Relaxed surfaces of MgNi2O5 (Cmcm)

Miller indices refer to the conventional cell with roughly a = 3.9 Å, b = 10.7 Å, c = 10.5 Å. A slab's termination, or an adsorbate's site, needn't be the most stable one. Unless it was free, the lattice is the bulk crystal's, which may come from another functional.

A (010) slab with C added as an adsorbate (1 C, 8 Mg, 16 Ni and 40 O atoms, net moment 3.3 μB), relaxed in RPBE with the first 32 atoms held:
65
Lattice="7.5502 0 0 0 10.6018 0 0 0 23.2021" pbc="T T F"
O 1.888 1.995 5.914
O 5.663 1.995 5.914
O 1.888 3.306 5.914
O 5.663 3.306 5.914
Mg 1.888 7.951 6.34
Mg 5.663 7.951 6.34
O 0 7.951 6.483
O 3.775 7.951 6.483
O 1.888 6.068 7.12
O 5.663 6.068 7.12
O 1.888 9.835 7.12
O 5.663 9.835 7.12
Ni 0 6.296 7.586
Ni 3.775 6.296 7.586
Ni 0 9.607 7.586
Ni 3.775 9.607 7.586
Ni 1.888 1.07 7.718
Ni 5.663 1.07 7.718
Ni 1.888 4.231 7.718
Ni 5.663 4.231 7.718
O 0 0.846 8.154
O 3.775 0.846 8.154
O 0 4.455 8.154
O 3.775 4.455 8.154
O 1.888 2.65 8.741
O 5.663 2.65 8.741
O 0 7.233 9.307
O 3.775 7.233 9.307
O 0 8.67 9.307
O 3.775 8.67 9.307
Mg 0 2.65 9.407
Mg 3.775 2.65 9.407
Mg 0.003 7.951 11.307
Mg 3.773 7.951 11.307
O 0.023 1.935 11.386
O 3.752 1.935 11.386
O 0.023 3.366 11.386
O 3.752 3.366 11.386
O 1.888 7.951 12
O 5.663 7.951 11.985
O 0.006 6.123 12.557
O 3.769 6.123 12.557
O 0.006 9.779 12.557
O 3.769 9.779 12.557
Ni 1.888 6.362 13.012
Ni 5.663 6.352 12.991
Ni 1.888 9.54 13.012
Ni 5.663 9.55 12.991
Ni 0.031 1.017 13.12
Ni 3.744 1.017 13.12
Ni 0.031 4.283 13.12
Ni 3.744 4.283 13.12
O 1.888 0.758 13.623
O 5.663 0.794 13.555
O 1.888 4.543 13.623
O 5.663 4.507 13.555
O 0.027 2.65 14.151
O 3.748 2.65 14.151
Mg 5.663 2.65 14.409
Mg 1.888 2.65 14.8
O 1.888 7.3 14.816
O 5.663 7.299 14.787
O 1.888 8.603 14.816
O 5.663 8.604 14.787
C 1.888 2.65 17.023

A (010) slab with C added as an adsorbate (1 C, 8 Mg, 16 Ni and 40 O atoms, net moment 7.4 μB), relaxed in RPBE with the first 32 atoms held:
65
Lattice="7.5502 0 0 0 10.6018 0 0 0 23.2021" pbc="T T F"
O 1.888 1.995 5.914
O 5.663 1.995 5.914
O 1.888 3.306 5.914
O 5.663 3.306 5.914
Mg 1.888 7.951 6.34
Mg 5.663 7.951 6.34
O 0 7.951 6.483
O 3.775 7.951 6.483
O 1.888 6.068 7.12
O 5.663 6.068 7.12
O 1.888 9.835 7.12
O 5.663 9.835 7.12
Ni 0 6.296 7.586
Ni 3.775 6.296 7.586
Ni 0 9.607 7.586
Ni 3.775 9.607 7.586
Ni 1.888 1.07 7.718
Ni 5.663 1.07 7.718
Ni 1.888 4.231 7.718
Ni 5.663 4.231 7.718
O 0 0.846 8.154
O 3.775 0.846 8.154
O 0 4.455 8.154
O 3.775 4.455 8.154
O 1.888 2.65 8.741
O 5.663 2.65 8.741
O 0 7.233 9.307
O 3.775 7.233 9.307
O 0 8.67 9.307
O 3.775 8.67 9.307
Mg 0 2.65 9.407
Mg 3.775 2.65 9.407
Mg 3.786 7.949 11.301
Mg 7.535 7.945 11.3
O 4.074 2.008 11.4
O 7.254 2 11.405
O 0.29 3.299 11.407
O 3.486 3.306 11.402
O 1.885 7.95 11.94
O 5.661 7.96 12.007
O 0.044 6.137 12.534
O 3.732 6.146 12.548
O 0.025 9.761 12.529
O 3.74 9.766 12.517
Ni 1.885 9.577 12.829
Ni 1.885 6.339 12.865
Ni 5.659 9.522 13.034
Ni 3.779 0.979 13.079
Ni 7.541 0.975 13.092
Ni 0.003 4.32 13.098
Ni 3.769 4.325 13.097
Ni 5.662 6.38 13.06
O 1.884 0.76 13.498
O 5.662 4.496 13.522
O 5.661 0.728 13.627
O 1.887 4.596 13.626
O 3.772 2.647 14.134
O 7.549 2.643 14.152
Mg 1.887 2.661 14.25
Mg 5.659 2.63 14.307
O 5.725 7.277 14.793
O 5.598 8.583 14.81
O 3.687 0.195 17.136
C 3.558 9.665 17.429
O 3.421 8.542 17.737

A (010) slab (8 Mg, 16 Ni and 40 O atoms, net moment 0.1 μB), relaxed in RPBE with the first 32 atoms held:
64
Lattice="7.5502 0 0 0 10.6018 0 0 0 23.2021" pbc="T T F"
O 1.888 1.995 5.914
O 5.663 1.995 5.914
O 1.888 3.306 5.914
O 5.663 3.306 5.914
Mg 1.888 7.951 6.34
Mg 5.663 7.951 6.34
O 0 7.951 6.483
O 3.775 7.951 6.483
O 1.888 6.068 7.12
O 5.663 6.068 7.12
O 1.888 9.835 7.12
O 5.663 9.835 7.12
Ni 0 6.296 7.586
Ni 3.775 6.296 7.586
Ni 0 9.607 7.586
Ni 3.775 9.607 7.586
Ni 1.888 1.07 7.718
Ni 5.663 1.07 7.718
Ni 1.888 4.231 7.718
Ni 5.663 4.231 7.718
O 0 0.846 8.154
O 3.775 0.846 8.154
O 0 4.455 8.154
O 3.775 4.455 8.154
O 1.888 2.65 8.741
O 5.663 2.65 8.741
O 0 7.233 9.307
O 3.775 7.233 9.307
O 0 8.67 9.307
O 3.775 8.67 9.307
Mg 0 2.65 9.407
Mg 3.775 2.65 9.407
Mg 0 7.951 11.294
Mg 3.775 7.951 11.294
O 0.003 1.931 11.395
O 3.772 1.931 11.395
O 0.003 3.37 11.395
O 3.772 3.37 11.395
O 1.888 7.951 11.966
O 5.663 7.951 11.967
O 3.777 6.147 12.539
O 7.548 6.147 12.539
O 3.777 9.755 12.539
O 7.548 9.755 12.539
Ni 1.888 6.37 12.982
Ni 5.663 6.369 12.979
Ni 1.888 9.532 12.982
Ni 5.663 9.534 12.979
Ni 0 0.993 13.112
Ni 3.775 0.993 13.112
Ni 0 4.307 13.112
Ni 3.775 4.307 13.112
O 1.888 0.763 13.578
O 5.663 0.763 13.582
O 1.888 4.538 13.578
O 5.663 4.538 13.582
O 0 2.65 14.209
O 3.776 2.65 14.209
Mg 1.888 2.65 14.345
Mg 5.663 2.65 14.363
O 1.888 7.296 14.788
O 5.663 7.297 14.796
O 1.888 8.606 14.788
O 5.663 8.605 14.796

A (010) slab with O2H added as an adsorbate (1 H, 8 Mg, 16 Ni and 42 O atoms, net moment 6.7 μB), relaxed in RPBE with the first 32 atoms held:
67
Lattice="7.5502 0 0 0 10.6018 0 0 0 23.2021" pbc="T T F"
O 1.888 1.995 5.914
O 5.663 1.995 5.914
O 1.888 3.306 5.914
O 5.663 3.306 5.914
Mg 1.888 7.951 6.34
Mg 5.663 7.951 6.34
O 0 7.951 6.483
O 3.775 7.951 6.483
O 1.888 6.068 7.12
O 5.663 6.068 7.12
O 1.888 9.835 7.12
O 5.663 9.835 7.12
Ni 0 6.296 7.586
Ni 3.775 6.296 7.586
Ni 0 9.607 7.586
Ni 3.775 9.607 7.586
Ni 1.888 1.07 7.718
Ni 5.663 1.07 7.718
Ni 1.888 4.231 7.718
Ni 5.663 4.231 7.718
O 0 0.846 8.154
O 3.775 0.846 8.154
O 0 4.455 8.154
O 3.775 4.455 8.154
O 1.888 2.65 8.741
O 5.663 2.65 8.741
O 0 7.233 9.307
O 3.775 7.233 9.307
O 0 8.67 9.307
O 3.775 8.67 9.307
Mg 0 2.65 9.407
Mg 3.775 2.65 9.407
O 0.27 1.98 11.324
O 7.264 3.302 11.332
Mg 0.008 7.937 11.322
Mg 3.785 7.944 11.317
O 4.025 1.994 11.449
O 3.523 3.303 11.451
O 1.906 7.945 12.018
O 5.662 7.94 12.022
O 0.007 6.113 12.542
O 3.776 6.08 12.594
O 0.013 9.762 12.565
O 3.79 9.799 12.599
Ni 0.005 1.009 12.991
Ni 0.041 4.266 12.987
Ni 1.895 6.338 13.021
Ni 5.668 6.325 13.02
Ni 5.672 9.547 13.025
Ni 1.902 9.551 13.017
Ni 3.775 1.02 13.21
Ni 3.773 4.263 13.228
O 1.919 0.762 13.598
O 5.692 0.772 13.607
O 1.874 4.527 13.631
O 5.639 4.5 13.616
O 0.026 2.64 13.857
O 3.772 2.636 14.285
Mg 5.77 2.648 14.656
Mg 1.782 2.632 14.786
O 1.859 7.291 14.794
O 5.687 7.276 14.792
O 1.895 8.579 14.805
O 5.689 8.566 14.806
O 6.906 2.653 16.477
O 0.853 2.601 16.57
H 6.692 2.614 17.422

A (010) slab (8 Mg, 16 Ni and 40 O atoms, net moment 1.8 μB), relaxed in RPBE with the first 32 atoms held:
64
Lattice="7.5502 0 0 0 10.6018 0 0 0 23.2021" pbc="T T F"
O 1.888 1.995 5.914
O 5.663 1.995 5.914
O 1.888 3.306 5.914
O 5.663 3.306 5.914
Mg 1.888 7.951 6.34
Mg 5.663 7.951 6.34
O 0 7.951 6.483
O 3.775 7.951 6.483
O 1.888 6.068 7.12
O 5.663 6.068 7.12
O 1.888 9.835 7.12
O 5.663 9.835 7.12
Ni 0 6.296 7.586
Ni 3.775 6.296 7.586
Ni 0 9.607 7.586
Ni 3.775 9.607 7.586
Ni 1.888 1.07 7.718
Ni 5.663 1.07 7.718
Ni 1.888 4.231 7.718
Ni 5.663 4.231 7.718
O 0 0.846 8.154
O 3.775 0.846 8.154
O 0 4.455 8.154
O 3.775 4.455 8.154
O 1.888 2.65 8.741
O 5.663 2.65 8.741
O 0 7.233 9.307
O 3.775 7.233 9.307
O 0 8.67 9.307
O 3.775 8.67 9.307
Mg 0 2.65 9.407
Mg 3.775 2.65 9.407
Mg 0.003 7.949 11.287
Mg 3.778 7.949 11.287
O 0.321 2.011 11.408
O 4.098 2.013 11.409
O 3.456 3.284 11.41
O 7.232 3.284 11.408
O 1.891 7.949 11.956
O 5.666 7.948 11.956
O 0 6.136 12.539
O 3.775 6.136 12.54
O 0.007 9.761 12.539
O 3.782 9.761 12.539
Ni 1.888 6.372 12.981
Ni 5.664 6.371 12.98
Ni 1.893 9.526 12.981
Ni 5.668 9.526 12.981
Ni 0.003 0.981 13.092
Ni 3.778 0.981 13.092
Ni 0.004 4.314 13.092
Ni 3.779 4.314 13.093
O 1.912 0.756 13.561
O 5.686 0.756 13.561
O 1.87 4.54 13.562
O 5.645 4.54 13.561
O 0.003 2.648 14.144
O 3.778 2.648 14.145
Mg 1.891 2.648 14.289
Mg 5.666 2.648 14.288
O 1.884 7.293 14.781
O 5.662 7.293 14.781
O 1.895 8.604 14.781
O 5.674 8.604 14.78

A (010) slab with CO2H added as an adsorbate (1 C, 1 H, 8 Mg, 16 Ni and 42 O atoms, net moment 6.1 μB), relaxed in RPBE with the first 32 atoms held:
68
Lattice="7.5502 0 0 0 10.6018 0 0 0 23.2021" pbc="T T F"
O 1.888 1.995 5.914
O 5.663 1.995 5.914
O 1.888 3.306 5.914
O 5.663 3.306 5.914
Mg 1.888 7.951 6.34
Mg 5.663 7.951 6.34
O 0 7.951 6.483
O 3.775 7.951 6.483
O 1.888 6.068 7.12
O 5.663 6.068 7.12
O 1.888 9.835 7.12
O 5.663 9.835 7.12
Ni 0 6.296 7.586
Ni 3.775 6.296 7.586
Ni 0 9.607 7.586
Ni 3.775 9.607 7.586
Ni 1.888 1.07 7.718
Ni 5.663 1.07 7.718
Ni 1.888 4.231 7.718
Ni 5.663 4.231 7.718
O 0 0.846 8.154
O 3.775 0.846 8.154
O 0 4.455 8.154
O 3.775 4.455 8.154
O 1.888 2.65 8.741
O 5.663 2.65 8.741
O 0 7.233 9.307
O 3.775 7.233 9.307
O 0 8.67 9.307
O 3.775 8.67 9.307
Mg 0 2.65 9.407
Mg 3.775 2.65 9.407
Mg 3.771 8.075 11.32
Mg 7.535 8.078 11.315
O 4.123 3.066 11.385
O 7.193 3.068 11.385
O 0.299 1.817 11.489
O 3.466 1.815 11.486
O 1.876 8.013 11.978
O 5.655 8.088 12.012
O 3.754 6.133 12.291
O 7.544 6.118 12.257
Ni 1.874 6.266 12.509
O 3.763 9.786 12.768
O 7.539 9.793 12.758
Ni 3.797 4.295 12.873
Ni 7.512 4.296 12.88
Ni 5.662 6.42 12.92
O 1.878 4.488 13.018
Ni 5.655 9.628 13.08
Ni 0.101 1.01 13.307
Ni 3.656 1.009 13.305
Ni 1.877 9.4 13.322
O 5.654 4.567 13.43
O 5.653 0.847 13.647
O 1.881 0.644 13.925
O 0.069 2.756 14.181
O 3.688 2.753 14.175
Mg 5.653 2.743 14.273
Mg 1.879 3.354 14.698
O 5.645 7.224 14.7
O 5.638 8.513 14.819
O 1.424 6.985 15.055
O 1.837 8.423 15.121
C 2.124 6.246 15.943
O 1.953 5.008 15.996
H 2.858 7.854 16.34
O 2.957 6.911 16.713

A (010) slab with CO2H added as an adsorbate (1 C, 1 H, 8 Mg, 16 Ni and 42 O atoms, net moment 9.5 μB), relaxed in RPBE with the first 32 atoms held:
68
Lattice="7.5502 0 0 0 10.6018 0 0 0 23.2021" pbc="T T F"
O 1.888 1.995 5.914
O 5.663 1.995 5.914
O 1.888 3.306 5.914
O 5.663 3.306 5.914
Mg 1.888 7.951 6.34
Mg 5.663 7.951 6.34
O 0 7.951 6.483
O 3.775 7.951 6.483
O 1.888 6.068 7.12
O 5.663 6.068 7.12
O 1.888 9.835 7.12
O 5.663 9.835 7.12
Ni 0 6.296 7.586
Ni 3.775 6.296 7.586
Ni 0 9.607 7.586
Ni 3.775 9.607 7.586
Ni 1.888 1.07 7.718
Ni 5.663 1.07 7.718
Ni 1.888 4.231 7.718
Ni 5.663 4.231 7.718
O 0 0.846 8.154
O 3.775 0.846 8.154
O 0 4.455 8.154
O 3.775 4.455 8.154
O 1.888 2.65 8.741
O 5.663 2.65 8.741
O 0 7.233 9.307
O 3.775 7.233 9.307
O 0 8.67 9.307
O 3.775 8.67 9.307
Mg 0 2.65 9.407
Mg 3.775 2.65 9.407
O 0.359 1.288 10.883
O 0.448 4.003 11.018
Mg 3.645 7.81 11.344
Mg 7.483 7.907 11.344
O 3.863 1.966 11.357
O 3.225 3.311 11.554
O 5.522 7.902 12.007
Mg 1.448 2.487 12.13
O 1.818 7.942 12.082
Ni 6.926 0.906 12.288
Ni 6.977 4.386 12.394
O 7.427 9.704 12.458
O 3.678 5.965 12.634
O 7.393 6.22 12.614
O 3.732 9.786 12.591
O 7.097 2.624 12.944
Ni 1.822 9.672 12.911
Ni 4.168 4.13 12.962
Ni 5.59 9.459 13.048
Ni 5.556 6.382 13.08
Ni 3.87 0.991 13.221
O 2.024 0.892 13.291
Ni 1.758 6.36 13.275
O 5.695 0.608 13.691
O 5.701 4.715 13.872
O 4.165 2.641 14.003
O 1.42 4.592 14.379
Mg 6.103 2.746 14.625
O 1.699 8.781 14.746
O 5.306 7.347 14.837
O 1.901 7.497 14.829
O 5.627 8.593 14.826
C 0.896 4.335 15.528
O 0.056 3.418 15.773
H 1.883 5.767 16.311
O 1.265 5.072 16.608

A (010) slab with CO2H added as an adsorbate (1 C, 1 H, 8 Mg, 16 Ni and 42 O atoms, net moment 6.7 μB), relaxed in RPBE with the first 32 atoms held:
68
Lattice="7.5502 0 0 0 10.6018 0 0 0 23.2021" pbc="T T F"
O 1.888 1.995 5.914
O 5.663 1.995 5.914
O 1.888 3.306 5.914
O 5.663 3.306 5.914
Mg 1.888 7.951 6.34
Mg 5.663 7.951 6.34
O 0 7.951 6.483
O 3.775 7.951 6.483
O 1.888 6.068 7.12
O 5.663 6.068 7.12
O 1.888 9.835 7.12
O 5.663 9.835 7.12
Ni 0 6.296 7.586
Ni 3.775 6.296 7.586
Ni 0 9.607 7.586
Ni 3.775 9.607 7.586
Ni 1.888 1.07 7.718
Ni 5.663 1.07 7.718
Ni 1.888 4.231 7.718
Ni 5.663 4.231 7.718
O 0 0.846 8.154
O 3.775 0.846 8.154
O 0 4.455 8.154
O 3.775 4.455 8.154
O 1.888 2.65 8.741
O 5.663 2.65 8.741
O 0 7.233 9.307
O 3.775 7.233 9.307
O 0 8.67 9.307
O 3.775 8.67 9.307
Mg 0 2.65 9.407
Mg 3.775 2.65 9.407
O 0.289 1.993 11.344
O 7.3 3.317 11.346
Mg 0.02 7.944 11.32
Mg 3.795 7.945 11.316
O 4.045 1.991 11.428
O 3.535 3.302 11.43
O 1.914 7.954 12.017
O 5.676 7.95 12.016
O 0.016 6.121 12.55
O 3.788 6.091 12.578
O 0.027 9.779 12.561
O 3.805 9.798 12.59
Ni 0.009 1.024 13.016
Ni 0.037 4.274 13.022
Ni 1.907 6.343 13.017
Ni 5.678 6.336 13.011
Ni 1.911 9.559 13.015
Ni 5.686 9.556 13.015
Ni 3.795 1.023 13.177
Ni 3.797 4.268 13.183
O 1.935 0.773 13.593
O 5.705 0.77 13.597
O 1.886 4.524 13.616
O 5.661 4.518 13.606
O 0.023 2.646 13.913
O 3.795 2.644 14.213
Mg 1.844 2.641 14.727
Mg 5.749 2.654 14.721
O 1.874 7.3 14.794
O 5.666 7.291 14.785
O 1.916 8.588 14.804
O 5.73 8.578 14.796
O 1.164 2.616 16.62
O 6.426 2.629 16.616
C 0.019 2.612 17.173
H 0.017 2.592 18.283

A (010) slab with CO2H added as an adsorbate (1 C, 1 H, 8 Mg, 16 Ni and 42 O atoms, net moment 6.7 μB), relaxed in RPBE with the first 32 atoms held:
68
Lattice="7.5502 0 0 0 10.6018 0 0 0 23.2021" pbc="T T F"
O 1.888 1.995 5.914
O 5.663 1.995 5.914
O 1.888 3.306 5.914
O 5.663 3.306 5.914
Mg 1.888 7.951 6.34
Mg 5.663 7.951 6.34
O 0 7.951 6.483
O 3.775 7.951 6.483
O 1.888 6.068 7.12
O 5.663 6.068 7.12
O 1.888 9.835 7.12
O 5.663 9.835 7.12
Ni 0 6.296 7.586
Ni 3.775 6.296 7.586
Ni 0 9.607 7.586
Ni 3.775 9.607 7.586
Ni 1.888 1.07 7.718
Ni 5.663 1.07 7.718
Ni 1.888 4.231 7.718
Ni 5.663 4.231 7.718
O 0 0.846 8.154
O 3.775 0.846 8.154
O 0 4.455 8.154
O 3.775 4.455 8.154
O 1.888 2.65 8.741
O 5.663 2.65 8.741
O 0 7.233 9.307
O 3.775 7.233 9.307
O 0 8.67 9.307
O 3.775 8.67 9.307
Mg 0 2.65 9.407
Mg 3.775 2.65 9.407
O 0.264 1.986 11.342
O 7.265 3.305 11.344
Mg 3.774 7.962 11.318
Mg 7.548 7.956 11.32
O 3.547 1.982 11.422
O 3.993 3.318 11.423
O 5.655 7.948 12.02
O 1.892 7.952 12.019
O 3.772 6.104 12.599
O 7.548 6.12 12.558
O 3.774 9.806 12.576
O 7.548 9.779 12.554
Ni 7.546 1.024 13.026
Ni 0.004 4.276 13.019
Ni 1.886 6.338 13.004
Ni 5.662 6.35 13.03
Ni 1.886 9.556 13.028
Ni 5.66 9.567 13.006
Ni 3.773 1.03 13.181
Ni 3.774 4.274 13.178
O 1.887 0.763 13.641
O 5.662 0.797 13.577
O 1.884 4.51 13.566
O 5.659 4.543 13.629
O 0 2.654 13.918
O 3.773 2.653 14.218
Mg 1.821 2.633 14.729
Mg 5.727 2.669 14.726
O 1.84 7.299 14.794
O 5.683 7.336 14.806
O 1.919 8.585 14.791
O 5.656 8.624 14.789
O 1.142 2.677 16.623
O 6.404 2.664 16.621
C 7.548 2.687 17.176
H 7.547 2.72 18.286

A (010) slab (8 Mg, 16 Ni and 40 O atoms, net moment 6.4 μB), relaxed in RPBE with the first 32 atoms held:
64
Lattice="7.5502 0 0 0 10.6018 0 0 0 23.2021" pbc="T T F"
O 1.888 1.995 5.914
O 5.663 1.995 5.914
O 1.888 3.306 5.914
O 5.663 3.306 5.914
Mg 1.888 7.951 6.34
Mg 5.663 7.951 6.34
O 0 7.951 6.483
O 3.775 7.951 6.483
O 1.888 6.068 7.12
O 5.663 6.068 7.12
O 1.888 9.835 7.12
O 5.663 9.835 7.12
Ni 0 6.296 7.586
Ni 3.775 6.296 7.586
Ni 0 9.607 7.586
Ni 3.775 9.607 7.586
Ni 1.888 1.07 7.718
Ni 5.663 1.07 7.718
Ni 1.888 4.231 7.718
Ni 5.663 4.231 7.718
O 0 0.846 8.154
O 3.775 0.846 8.154
O 0 4.455 8.154
O 3.775 4.455 8.154
O 1.888 2.65 8.741
O 5.663 2.65 8.741
O 0 7.233 9.307
O 3.775 7.233 9.307
O 0 8.67 9.307
O 3.775 8.67 9.307
Mg 0 2.65 9.407
Mg 3.775 2.65 9.407
Mg 3.774 7.96 11.288
Mg 7.549 7.96 11.289
O 0.297 2.007 11.403
O 3.478 2.003 11.398
O 4.07 3.301 11.398
O 7.25 3.3 11.402
O 1.886 7.958 11.964
O 5.662 7.96 11.965
O 3.777 6.155 12.549
O 0.001 9.768 12.537
O 3.77 9.768 12.533
O 7.547 6.155 12.555
Ni 1.887 6.364 12.958
Ni 5.661 6.392 12.998
Ni 1.887 9.53 12.994
Ni 5.661 9.557 12.956
Ni 0.008 0.99 13.1
Ni 3.765 0.99 13.094
Ni 3.783 4.324 13.08
Ni 7.539 4.327 13.089
O 5.662 0.798 13.498
O 1.885 4.517 13.481
O 1.885 0.732 13.629
O 5.663 4.584 13.612
O 3.774 2.659 14.145
O 7.549 2.66 14.154
Mg 1.887 2.647 14.278
Mg 5.661 2.673 14.278
O 1.898 7.285 14.765
O 5.659 7.359 14.779
O 1.884 8.58 14.767
O 5.652 8.654 14.755

A (010) slab with CH3 added as an adsorbate (1 C, 3 H, 8 Mg, 16 Ni and 40 O atoms, net moment 10.9 μB), relaxed in RPBE with the first 32 atoms held:
68
Lattice="7.5502 0 0 0 10.6018 0 0 0 23.2021" pbc="T T F"
O 1.888 1.995 5.914
O 5.663 1.995 5.914
O 1.888 3.306 5.914
O 5.663 3.306 5.914
Mg 1.888 7.951 6.34
Mg 5.663 7.951 6.34
O 0 7.951 6.483
O 3.775 7.951 6.483
O 1.888 6.068 7.12
O 5.663 6.068 7.12
O 1.888 9.835 7.12
O 5.663 9.835 7.12
Ni 0 6.296 7.586
Ni 3.775 6.296 7.586
Ni 0 9.607 7.586
Ni 3.775 9.607 7.586
Ni 1.888 1.07 7.718
Ni 5.663 1.07 7.718
Ni 1.888 4.231 7.718
Ni 5.663 4.231 7.718
O 0 0.846 8.154
O 3.775 0.846 8.154
O 0 4.455 8.154
O 3.775 4.455 8.154
O 1.888 2.65 8.741
O 5.663 2.65 8.741
O 0 7.233 9.307
O 3.775 7.233 9.307
O 0 8.67 9.307
O 3.775 8.67 9.307
Mg 0 2.65 9.407
Mg 3.775 2.65 9.407
O 3.512 1.987 11.346
Mg 3.677 7.924 11.284
O 0.439 2.982 11.353
O 3.984 3.327 11.393
Mg 7.446 7.948 11.37
O 1.83 7.93 12.02
O 5.518 7.881 12.029
O 6.877 2.341 12.103
Ni 0.336 4.607 12.134
O 3.656 6.06 12.522
O 3.653 9.782 12.485
Ni 7.323 0.719 12.731
O 7.433 6.271 12.653
O 7.434 9.488 12.859
Ni 3.654 1.004 13.035
Ni 5.539 6.284 13.037
Ni 1.811 6.356 13.039
Ni 1.81 9.516 13.037
Ni 5.485 9.456 13.072
Ni 3.639 4.28 13.168
O 1.638 0.822 13.325
O 1.748 4.445 13.408
O 5.548 0.727 13.505
O 5.393 4.563 13.68
O 3.649 2.615 14.127
Mg 5.77 2.683 14.169
Mg 1.6 2.594 14.286
O 1.911 7.3 14.826
O 5.468 7.257 14.841
O 5.268 8.529 14.83
O 2.095 8.582 14.803
O 7.442 2.707 15.294
C 7.388 3.321 16.591
H 0.231 4.354 16.574
H 6.351 3.374 16.97
H 0.418 2.738 17.327

A (010) slab with N added as an adsorbate (8 Mg, 1 N, 16 Ni and 40 O atoms, net moment 2.5 μB), relaxed in RPBE with the first 32 atoms held:
65
Lattice="7.5502 0 0 0 10.6018 0 0 0 23.2021" pbc="T T F"
O 1.888 1.995 5.914
O 5.663 1.995 5.914
O 1.888 3.306 5.914
O 5.663 3.306 5.914
Mg 1.888 7.951 6.34
Mg 5.663 7.951 6.34
O 0 7.951 6.483
O 3.775 7.951 6.483
O 1.888 6.068 7.12
O 5.663 6.068 7.12
O 1.888 9.835 7.12
O 5.663 9.835 7.12
Ni 0 6.296 7.586
Ni 3.775 6.296 7.586
Ni 0 9.607 7.586
Ni 3.775 9.607 7.586
Ni 1.888 1.07 7.718
Ni 5.663 1.07 7.718
Ni 1.888 4.231 7.718
Ni 5.663 4.231 7.718
O 0 0.846 8.154
O 3.775 0.846 8.154
O 0 4.455 8.154
O 3.775 4.455 8.154
O 1.888 2.65 8.741
O 5.663 2.65 8.741
O 0 7.233 9.307
O 3.775 7.233 9.307
O 0 8.67 9.307
O 3.775 8.67 9.307
Mg 0 2.65 9.407
Mg 3.775 2.65 9.407
Mg 0.002 7.951 11.306
Mg 3.774 7.951 11.306
O 0.062 1.932 11.381
O 3.713 1.932 11.381
O 0.062 3.369 11.381
O 3.713 3.369 11.381
O 1.888 7.951 11.983
O 5.663 7.951 12.021
O 3.789 6.147 12.548
O 7.536 6.147 12.548
O 3.789 9.756 12.548
O 7.536 9.756 12.548
Ni 1.888 6.381 13.023
Ni 5.663 6.353 12.957
Ni 1.888 9.522 13.023
Ni 5.663 9.549 12.957
Ni 0.011 0.995 13.097
Ni 3.764 0.995 13.097
Ni 0.011 4.305 13.097
Ni 3.764 4.305 13.097
O 5.663 0.796 13.484
O 5.663 4.505 13.484
O 1.888 0.764 13.607
O 1.888 4.537 13.607
O 0.002 2.65 14.198
O 3.774 2.65 14.198
Mg 5.663 2.65 14.321
Mg 1.888 2.65 14.385
O 1.888 7.292 14.805
O 1.888 8.61 14.805
O 5.663 6.854 15.121
O 5.663 9.049 15.121
N 5.663 7.951 15.713

A (010) slab with H2O added as an adsorbate (2 H, 8 Mg, 16 Ni and 41 O atoms), relaxed in r2SCAN with the first 32 atoms held:
67
Lattice="7.5039 0 0 0 10.3207 0 0 0 22.8962" pbc="T T F"
O 1.876 1.931 5.943
O 5.628 1.931 5.943
O 1.876 3.229 5.943
O 5.628 3.229 5.943
Mg 1.876 7.741 6.246
Mg 5.628 7.741 6.246
O 0 7.741 6.364
O 3.752 7.741 6.364
O 1.876 5.922 7.07
O 5.628 5.922 7.07
O 1.876 9.56 7.07
O 5.628 9.56 7.07
Ni 0 6.129 7.468
Ni 3.752 6.129 7.468
Ni 0 9.352 7.468
Ni 3.752 9.352 7.468
Ni 1.876 1.039 7.69
Ni 5.628 1.039 7.69
Ni 1.876 4.121 7.69
Ni 5.628 4.121 7.69
O 0 0.845 8.06
O 3.752 0.845 8.06
O 0 4.316 8.06
O 3.752 4.316 8.06
O 1.876 2.58 8.723
O 5.628 2.58 8.723
O 0 7.042 9.16
O 3.752 7.042 9.16
O 0 8.439 9.16
O 3.752 8.439 9.16
Mg 0 2.58 9.282
Mg 3.752 2.58 9.282
Mg 0.006 7.775 11.124
Mg 3.744 7.768 11.124
O 0.074 1.926 11.23
O 3.74 3.165 11.221
O 0.012 3.324 11.232
O 3.689 1.771 11.269
O 1.876 7.741 11.69
O 5.626 7.782 11.673
O 0.012 5.984 12.321
O 3.741 6.009 12.278
O 3.764 9.496 12.422
O 7.49 9.468 12.369
Ni 1.89 6.175 12.647
Ni 5.613 6.22 12.706
Ni 5.641 9.317 12.695
Ni 3.75 4.145 12.825
Ni 0.054 1.012 12.882
Ni 1.86 9.238 12.858
Ni 3.73 0.933 13.044
Ni 0.008 4.228 12.96
O 5.61 0.773 13.319
O 1.851 4.408 13.304
O 5.659 4.403 13.3
O 1.91 0.765 13.489
O 3.759 2.542 14.025
O 0.015 2.652 13.995
Mg 5.641 2.589 14.091
Mg 1.886 2.647 14.373
O 5.617 7.109 14.447
O 1.885 6.946 14.455
O 1.868 8.252 14.535
O 5.634 8.409 14.455
H 1.836 4.791 15.634
O 1.899 3.925 16.073
H 2.613 4.011 16.71
